Relaxed crystal structures

YF3 (Pnma), relaxed in r2SCAN0:
{"group": "Pnma", "cell": {"a": 6.357, "b": 6.83, "c": 4.35}, "sites": [["Y", "4c", 0.3686, 0.25, 0.062], ["F", "4c", 0.5225, 0.25, 0.5876], ["F", "8d", 0.165, 0.0634, 0.38]]}

YF3 (P63cm), relaxed in r2SCAN0:
{"group": "P6_3cm", "cell": {"a": 6.731, "c": 6.914}, "sites": [["Y", "6c", 0.3246, 0, 0.75], ["F", "2a", 0, 0, 0.323], ["F", "4b", "1/3", "2/3", 0.2064], ["F", "6c", 0.2719, 0, 0.081], ["F", "6c", 0.385, 0, 0.4236]]}

YF3 (P31c), relaxed in r2SCAN0:
{"group": "P31c", "cell": {"a": 6.739, "c": 13.772}, "sites": [["Y", "6c", 0.0053, 0.3262, 0], ["Y", "6c", 0.0138, 0.6752, 0.2476], ["F", "2a", 0, 0, 0.0445], ["F", "2a", 0, 0, 0.2691], ["F", "2b", "1/3", "2/3", 0.208], ["F", "2b", "1/3", "2/3", 0.4971], ["F", "2b", "1/3", "2/3", 0.7576], ["F", "2b", "1/3", "2/3", 0.9644], ["F", "6c", 0.0162, 0.7537, 0.9099], ["F", "6c", 0.0299, 0.3165, 0.6666], ["F", "6c", 0.0332, 0.646, 0.0811], ["F", "6c", 0.0578, 0.424, 0.3396]]}

YF3 (I-4), relaxed in r2SCAN:
{"group": "I-4", "cell": {"a": 9.322, "c": 4.478}, "sites": [["Y", "8g", 0.2739, 0.0571, 0.4783], ["F", "8g", 0.078, 0.1287, 0.2698], ["F", "8g", 0.3716, 0.0333, 0.9839], ["F", "8g", 0.1654, 0.2307, 0.7506]]}

Y5O4F7 (Aem2), relaxed in r2SCAN0:
{"group": "Aem2", "cell": {"a": 5.39, "b": 27.588, "c": 5.56}, "sites": [["Y", "4c", 0.206, 0.25, 0], ["Y", "8d", 0.2034, 0.1544, 0.5529], ["Y", "8d", 0.224, 0.0579, 0.0029], ["O", "8d", 0.0391, 0.099, 0.289], ["O", "8d", 0.0412, 0.2004, 0.2738], ["F", "4a", 0, 0, 0.2222], ["F", "4b", 0.5, 0, 0.3886], ["F", "8d", 0.5651, 0.0849, 0.1712], ["F", "8d", 0.5911, 0.167, 0.4168], ["F", "4c", 0.6002, 0.25, 0.1309]]}
